Relaxed surfaces of SnHfS3 (R-3)

Miller indices refer to the conventional cell with roughly a = 6.4 Å, c = 22.2 Å. A slab's termination, or an adsorbate's site, needn't be the most stable one. Unless it was free, the lattice is the bulk crystal's, which may come from another functional.

A (0001) slab (4 Hf, 12 S and 4 Sn atoms), relaxed in r2SCAN:
20
Lattice="6.5009 0 0 -3.2504 5.6299 0 0 0 27.2903" pbc="T T F"
Sn 0 0 7.52
S 2.331 0.01 8.672
S 5.327 2.013 8.672
S 2.093 3.607 8.672
Hf 3.25 1.877 10.139
Hf 0 3.753 10.09
S 1.173 2.053 11.576
S -2.059 3.588 11.576
S 0.886 5.619 11.576
Sn 0 0 12.745
Sn 0 3.753 14.545
S 2.059 0.166 15.715
S 5.328 1.7 15.715
S 2.364 3.764 15.715
Hf 0 0 17.201
Hf 3.25 1.877 17.151
S 4.407 0.146 18.618
S 1.174 1.74 18.618
S 4.17 3.744 18.618
Sn 0 3.753 19.771
